Relaxed structures: MnC4N6

The amount of B in MnC4N6 was varied, by putting it in place of one C atom in cells of 44 and 22 atoms. In each cell the atoms and the lattice relaxed.

MnC4N6 (P42/mnm), spin-polarized, not the ground state, relaxed in HSEsol:
{"group": "P4_2/mnm", "cell": {"a": 7.008, "c": 7.471}, "sites": [["C", "8j", 0.2001, 0.7999, 0.3496], ["Mn", "2a", 0, 0, 0], ["N", "4f", 0.2344, 0.2344, 0], ["N", "8j", 0.1486, 0.8514, 0.2107]]}

B substituting for C in MnC4N6 (P42/mnm), 6.25% B, spin-polarized, not the ground state, relaxed in HSE06:
44
Lattice="-7.2043 7.2043 0 -7.033 -7.033 -0.0296 0.102 -7.1024 7.387" pbc="T T T"
Mn -6.931 -6.931 -0.003
N -5.333 -5.333 0.053
N -1.694 -1.694 0.094
C -9.285 -2.081 0.978
C -4.994 2.21 1.043
C -2.169 -2.169 1.193
B -4.854 -4.854 1.255
N -8.115 -5.967 1.54
N -6.09 -0.991 1.538
N -13.172 -0.911 1.54
N -8.195 1.114 1.538
N -9.617 -2.413 2.034
N -4.653 2.552 2.093
N -2.548 -2.548 2.221
N -4.453 -4.453 2.395
C -8.484 -5.565 2.559
C -12.77 -1.28 2.559
C -5.69 -1.339 2.567
C -8.544 1.514 2.567
Mn -3.542 -3.542 3.64
N -1.767 -5.188 3.687
N -8.948 -5.076 3.674
Mn -10.638 -3.434 3.702
N -5.188 -1.767 3.687
N -12.28 -1.743 3.674
C -5.558 -8.474 4.785
C -1.312 -5.668 4.807
C -8.474 -5.558 4.785
C -5.668 -1.312 4.807
N -2.552 -2.552 5.111
N -11.666 -4.462 5.248
N -4.463 -4.463 5.171
N -9.548 -2.344 5.265
N -5.952 -8.088 5.802
N -8.088 -5.952 5.802
N -0.96 -6.046 5.842
N -6.046 -0.96 5.842
C -9.21 -9.21 6.112
C -4.854 -4.854 6.187
C -12.01 -4.806 6.306
C -9.226 -2.022 6.33
N -8.74 -8.74 7.22
Mn -7.033 -7.033 7.347
N -5.338 -5.338 7.286

B substituting for C in MnC4N6 (P42/mnm), 6.25% B, spin-polarized, not the ground state, relaxed in PBEsol:
44
Lattice="-7.001 7.001 0 -6.8331 -6.8331 -0.0217 0.0955 -6.9055 7.4104" pbc="T T T"
Mn -6.745 -6.745 0
N -5.176 -5.176 0.026
N -1.668 -1.668 0.091
C -9.014 -2.013 1.026
C -4.839 2.162 1.065
B -4.721 -4.721 1.248
C -2.124 -2.124 1.207
N -7.887 -5.797 1.503
N -5.903 -0.962 1.498
N -12.798 -0.886 1.503
N -7.963 1.098 1.498
N -9.322 -2.321 2.113
N -4.518 2.483 2.144
N -2.473 -2.473 2.273
N -4.336 -4.336 2.415
C -8.228 -5.419 2.558
C -5.543 -1.286 2.566
C -12.42 -1.227 2.558
C -8.287 1.458 2.566
N -1.701 -5.072 3.704
N -8.673 -4.944 3.687
Mn -3.44 -3.44 3.669
Mn -10.33 -3.329 3.712
N -11.945 -1.672 3.687
N -5.072 -1.701 3.704
C -5.409 -8.22 4.815
C -1.276 -5.54 4.839
C -8.22 -5.409 4.815
C -5.54 -1.276 4.839
N -2.473 -2.473 5.116
N -11.349 -4.348 5.202
N -4.344 -4.344 5.153
N -9.277 -2.276 5.24
N -5.775 -7.864 5.869
N -0.964 -5.897 5.912
N -7.864 -5.776 5.869
N -5.897 -0.964 5.912
C -8.952 -8.952 6.156
C -4.709 -4.709 6.205
C -11.672 -4.671 6.288
C -8.983 -1.982 6.336
N -8.494 -8.494 7.277
N -5.175 -5.175 7.32
Mn -6.833 -6.833 7.375

B substituting for C in MnC4N6 (P42/mnm), 6.25% B, spin-polarized, not the ground state, relaxed in r2SCAN:
44
Lattice="-7.0044 7.0044 0 -6.8269 -6.8269 -0.0284 0.1038 -6.9007 7.461" pbc="T T T"
Mn -6.747 -6.747 -0.007
N -5.155 -5.155 0.042
N -1.651 -1.651 0.078
C -9.025 -2.021 1.001
C -4.848 2.156 1.074
C -2.113 -2.113 1.188
B -4.706 -4.706 1.261
N -7.902 -5.78 1.526
N -5.898 -0.98 1.529
N -12.784 -0.898 1.526
N -7.985 1.107 1.529
N -9.319 -2.315 2.087
N -2.456 -2.456 2.249
N -4.545 2.459 2.155
N -4.364 -4.364 2.447
C -8.223 -5.412 2.582
C -5.535 -1.288 2.592
C -12.417 -1.219 2.582
C -8.292 1.469 2.592
N -1.696 -5.048 3.724
N -8.661 -4.934 3.71
Mn -3.441 -3.441 3.679
Mn -10.33 -3.325 3.735
N -11.939 -1.657 3.71
N -5.048 -1.696 3.724
C -5.402 -8.21 4.835
C -8.21 -5.402 4.835
C -1.266 -5.515 4.858
C -5.515 -1.266 4.858
N -2.447 -2.447 5.144
N -4.35 -4.35 5.219
N -11.355 -4.351 5.262
N -9.251 -2.247 5.285
N -5.756 -7.868 5.889
N -0.958 -5.859 5.926
N -7.868 -5.756 5.889
N -5.859 -0.958 5.926
C -8.943 -8.943 6.182
C -4.705 -4.705 6.269
C -11.658 -4.653 6.352
C -8.966 -1.961 6.377
N -8.494 -8.494 7.307
Mn -6.829 -6.829 7.426
N -5.173 -5.173 7.38

B substituting for C in MnC4N6 (P42/mnm), 6.25% B, spin-polarized, not the ground state, relaxed in HSEsol:
44
Lattice="-7.0758 7.0758 0 -6.8988 -6.8988 -0.0383 0.1091 -6.9667 7.3703" pbc="T T T"
Mn -6.818 -6.818 -0.014
N -5.241 -5.241 0.046
N -1.649 -1.649 0.079
C -9.106 -2.03 0.972
C -4.907 2.169 1.051
C -2.117 -2.117 1.181
B -4.772 -4.772 1.254
N -7.98 -5.859 1.518
N -5.973 -0.977 1.525
N -12.935 -0.904 1.518
N -8.053 1.103 1.525
N -9.433 -2.358 2.03
N -4.573 2.502 2.105
N -2.49 -2.49 2.213
N -4.376 -4.376 2.396
C -8.331 -5.458 2.543
C -12.534 -1.256 2.543
C -5.573 -1.319 2.555
C -8.395 1.503 2.555
Mn -3.468 -3.468 3.633
N -1.737 -5.072 3.676
N -8.777 -4.969 3.659
Mn -10.437 -3.361 3.686
N -12.045 -1.702 3.659
N -5.072 -1.737 3.676
C -5.44 -8.31 4.773
C -1.292 -5.551 4.796
C -8.31 -5.44 4.773
C -5.551 -1.292 4.796
N -2.486 -2.486 5.087
N -11.45 -4.375 5.222
N -4.374 -4.374 5.155
N -9.359 -2.283 5.233
N -5.822 -7.93 5.796
N -0.948 -5.929 5.834
N -7.93 -5.822 5.796
N -5.929 -0.948 5.834
C -9.019 -9.019 6.085
C -4.759 -4.759 6.176
C -11.789 -4.713 6.283
C -9.041 -1.965 6.298
N -8.559 -8.559 7.198
Mn -6.893 -6.893 7.33
N -5.235 -5.235 7.276

B substituting for C in MnC4N6 (P42/mnm), 12.5% B, spin-polarized, not the ground state, relaxed in HSE06:
22
Lattice="7.1121 -0.1752 0.0315 -0.1752 7.1121 0.0315 0.0355 0.0355 7.3027" pbc="T T T"
C 4.759 4.759 1.133
B 2.157 2.157 1.237
N 6.006 0.861 1.558
N 0.861 6.006 1.558
N 4.424 4.424 2.19
N 2.533 2.533 2.388
C 5.656 1.302 2.569
C 1.302 5.656 2.569
N 5.233 1.832 3.679
Mn 3.441 3.441 3.653
N 1.832 5.233 3.679
C 5.698 1.337 4.787
C 1.337 5.698 4.787
N 4.443 4.443 5.12
N 2.538 2.538 5.151
N 6.074 0.93 5.803
N 0.93 6.074 5.803
C 2.175 2.175 6.198
C 4.786 4.786 6.174
Mn 0.128 0.128 7.3
N 1.737 1.737 7.311
N 5.231 5.231 7.301

B substituting for C in MnC4N6 (P42/mnm), 12.5% B, spin-polarized, not the ground state, relaxed in PBEsol:
22
Lattice="6.9135 -0.1685 0.017 -0.1685 6.9135 0.017 0.018 0.018 7.342" pbc="T T T"
B 2.095 2.095 1.213
C 4.632 4.632 1.156
N 5.848 0.852 1.506
N 0.852 5.848 1.506
N 4.321 4.321 2.243
N 2.466 2.466 2.384
C 5.519 1.253 2.557
C 1.253 5.519 2.557
N 5.105 1.752 3.684
Mn 3.351 3.351 3.665
N 1.752 5.105 3.684
C 5.531 1.26 4.809
C 1.26 5.531 4.809
N 2.444 2.444 5.111
N 4.315 4.315 5.128
N 5.857 0.867 5.864
N 0.867 5.857 5.864
C 2.101 2.101 6.186
C 4.637 4.637 6.21
Mn 0.097 0.097 7.334
N 1.675 1.675 7.313
N 5.07 5.07 7.35

B substituting for C in MnC4N6 (P42/mnm), 12.5% B, spin-polarized, not the ground state, relaxed in r2SCAN:
22
Lattice="6.8852 -0.1853 0.0383 -0.1853 6.8852 0.0383 0.041 0.041 7.3979" pbc="T T T"
N 1.662 1.662 0.033
C 4.589 4.589 1.134
B 2.081 2.081 1.28
N 5.772 0.82 1.558
N 0.82 5.772 1.558
N 4.286 4.286 2.216
N 2.392 2.392 2.478
C 5.484 1.233 2.606
C 1.233 5.484 2.606
N 5.099 1.761 3.729
Mn 3.325 3.325 3.708
N 1.761 5.099 3.729
C 5.539 1.285 4.854
C 1.285 5.539 4.854
N 2.441 2.441 5.224
N 4.341 4.341 5.159
N 5.869 0.922 5.909
N 0.922 5.869 5.909
C 4.639 4.639 6.246
C 2.119 2.119 6.303
Mn 0.102 0.102 7.394
N 5.061 5.061 7.392

B substituting for C in MnC4N6 (P42/mnm), 12.5% B, spin-polarized, not the ground state, relaxed in r2SCAN+rVV10 (doubtful: it relaxed to a cell whose proportions differ from the given one's by over 8%):
22
Lattice="6.6886 -0.2061 0.1102 -0.2061 6.6886 0.1102 0.1154 0.1154 7.4351" pbc="T T T"
Mn 0.049 0.049 0.004
N 1.63 1.63 0.203
C 4.395 4.395 1.093
B 1.985 1.985 1.482
N 5.505 0.706 1.632
N 0.706 5.505 1.632
N 4.086 4.086 2.171
C 5.314 1.15 2.692
N 2.208 2.208 2.726
C 1.15 5.314 2.692
N 5.009 1.728 3.812
Mn 3.243 3.243 3.796
N 1.728 5.009 3.812
C 5.488 1.326 4.947
C 1.326 5.488 4.947
N 4.358 4.358 5.112
N 2.477 2.477 5.431
N 5.838 1.054 6.024
N 1.054 5.838 6.024
C 4.598 4.598 6.228
C 2.164 2.164 6.515
N 4.967 4.967 7.409
